Relaxed surfaces of SrZr2CN2 (P-3m1)

Miller indices refer to the conventional cell with roughly a = 3.4 Å, c = 17.3 Å. A slab's termination, or an adsorbate's site, needn't be the most stable one. Unless it was free, the lattice is the bulk crystal's, which may come from another functional.

A (01-14) slab (10 C, 20 N, 10 Sr and 20 Zr atoms), relaxed in r2SCAN:
60
Lattice="3.3544 0 0 0 20.8528 0 0 0 25.5079" pbc="T T F"
Sr 1.677 1.856 7.625
Sr 1.677 15.608 7.701
N 0 4.008 7.834
N 0 17.733 7.89
Zr 1.677 5.423 8.033
C 0 7.186 8.017
Zr 1.677 8.775 8.091
C 0 10.475 8.095
Zr 1.677 19.167 8.093
N 0 20.766 8.086
Zr 1.677 12.1 8.178
N 0 13.636 8.167
N 1.677 5.523 10.147
N 1.677 19.311 10.164
Zr 0 0.068 10.279
Sr 0 3.493 10.294
Zr 0 7.072 10.34
C 1.677 8.733 10.34
Sr 0 17.247 10.348
N 1.677 1.519 10.447
Zr 0 10.414 10.405
C 1.677 12.088 10.38
Zr 0 13.809 10.377
N 1.677 15.285 10.513
N 0 0.103 12.591
N 0 7.174 12.563
Zr 1.677 8.698 12.712
C 0 10.378 12.733
Sr 1.677 18.955 12.741
Zr 1.677 1.619 12.754
Sr 1.677 5.135 12.767
Zr 1.677 12.045 12.754
C 0 13.712 12.775
Zr 1.677 15.393 12.796
N 0 3.134 12.917
N 0 16.916 12.945
N 1.677 8.805 14.995
N 1.677 1.719 15.061
Zr 0 10.281 15.131
C 1.677 12.003 15.128
Zr 0 13.676 15.103
Zr 0 3.169 15.229
Sr 0 6.843 15.16
C 1.677 15.358 15.168
Zr 0 17.018 15.168
Sr 0 20.597 15.214
N 1.677 4.78 15.344
N 1.677 18.568 15.361
N 0 10.454 17.341
Zr 1.677 11.991 17.33
N 0 3.324 17.422
Zr 1.677 4.923 17.415
C 0 13.616 17.413
Zr 1.677 15.315 17.417
C 0 16.904 17.491
Zr 1.677 18.668 17.475
N 0 6.357 17.618
N 0 20.082 17.673
Sr 1.677 8.482 17.806
Sr 1.677 1.381 17.883

A (01-13) slab (16 C, 32 N, 16 Sr and 32 Zr atoms), relaxed in r2SCAN with the first 38 atoms held:
96
Lattice="6.7088 0 0 -1.6772 19.3846 0 0 0 25.7795" pbc="T T F"
N 0 0.193 11.023
N 3.354 0.193 11.023
Sr 1.677 2.209 11.092
Sr 5.032 2.209 11.092
N 0 4.235 11.157
N 3.354 4.235 11.157
Zr 1.677 5.721 11.493
Zr 5.032 5.721 11.493
C 0 7.39 11.737
C 3.354 7.39 11.737
Zr 1.677 9.039 11.991
Zr 5.032 9.039 11.991
C 0 10.689 12.245
C 3.354 10.689 12.245
Zr 1.677 12.358 12.489
Zr 5.032 12.358 12.489
N 0 13.844 12.825
N 3.354 13.844 12.825
Sr 1.677 15.869 12.89
Sr 5.032 15.869 12.89
N 0 17.886 12.959
N 3.354 17.886 12.959
Zr 0 0 13.289
Zr 3.354 0 13.289
N 1.677 1.499 13.618
N 5.032 1.499 13.618
Sr 0 3.515 13.687
Sr 3.354 3.515 13.687
N 1.677 5.541 13.752
N 5.032 5.541 13.752
Zr 0 7.027 14.088
Zr 3.354 7.027 14.088
C 1.677 8.696 14.332
C 5.032 8.696 14.332
Zr 0 10.345 14.586
Zr 3.354 10.345 14.586
C 1.677 11.995 14.84
C 5.032 11.995 14.84
Sr 1.678 14.05 6.833
N 0.097 15.538 7.77
N 3.258 15.538 7.77
Zr 5.032 16.748 8.23
Sr 0 0.903 8.258
Sr 3.355 0.96 8.262
Zr 1.678 16.913 8.304
N -0.014 18.396 8.503
N 3.369 18.396 8.503
N 1.68 3.01 8.702
N 5.029 3.011 8.7
Zr 0 4.382 9.038
Zr 3.354 4.391 9.039
C 1.677 6.128 9.236
C 5.032 6.128 9.241
Zr 0 7.701 9.507
Zr 3.354 7.703 9.508
C 1.677 9.373 9.736
C 5.032 9.378 9.727
Zr -0.007 10.976 10.044
Zr 3.362 10.977 10.044
Sr -0.017 14.43 10.075
Sr 3.371 14.43 10.075
N 1.677 12.466 10.184
N 5.032 12.434 10.284
N 5.032 16.547 10.292
N 1.677 16.605 10.363
Zr -0.003 18.155 10.691
Zr 3.357 18.155 10.691
Zr 0.004 13.659 15.04
Zr 3.35 13.659 15.04
N 5.032 15.142 15.418
N 1.677 15.188 15.494
N 1.677 19.308 15.498
N 5.031 19.279 15.579
Zr 1.685 1.421 15.716
Zr 5.024 1.42 15.716
Sr 0.017 17.328 15.731
Sr 3.338 17.327 15.731
N 0 2.838 16.078
N 3.354 2.834 16.085
N -0.001 6.874 16.316
N 3.356 6.874 16.316
Sr 1.677 4.881 16.493
Sr 5.032 4.878 16.492
Zr 1.677 8.374 16.526
Zr 5.032 8.367 16.53
C -0.002 9.955 16.825
C 3.357 9.955 16.826
Zr 5.032 11.621 17.049
Zr 1.677 11.651 17.067
C 0.012 13.166 17.317
C 3.343 13.166 17.316
Zr 5.032 14.812 17.504
Zr 1.677 14.958 17.586
N -0.099 16.16 18.043
N 3.453 16.16 18.044
Sr 5.032 17.607 19.042

A (0001) slab (4 C, 8 N, 4 Sr and 8 Zr atoms), relaxed in r2SCAN with the first 12 atoms held:
24
Lattice="3.3544 0 0 0 5.81 0 0 0 32.7151" pbc="T T F"
Sr 1.677 0.968 13.622
Sr 0 3.873 13.622
N 0 0 15.402
N 1.677 2.905 15.402
Zr 0 1.937 16.578
Zr 1.677 4.842 16.578
C 1.677 0.968 17.959
C 0 3.873 17.959
Zr 0 0 19.318
Zr 1.677 2.905 19.318
C 0 1.937 20.678
C 1.677 4.842 20.678
Sr 1.677 4.963 7.991
N 0 3.98 9.439
N 1.677 0.887 9.635
Zr 1.677 2.785 10.569
Zr 0 5.787 10.751
N 0 1.983 11.823
N 1.677 4.854 11.973
Zr 1.677 0.956 22.03
Zr 0 3.941 22.152
N 0 0.066 23.107
N 1.677 2.82 23.278
Sr 0 1.839 24.779
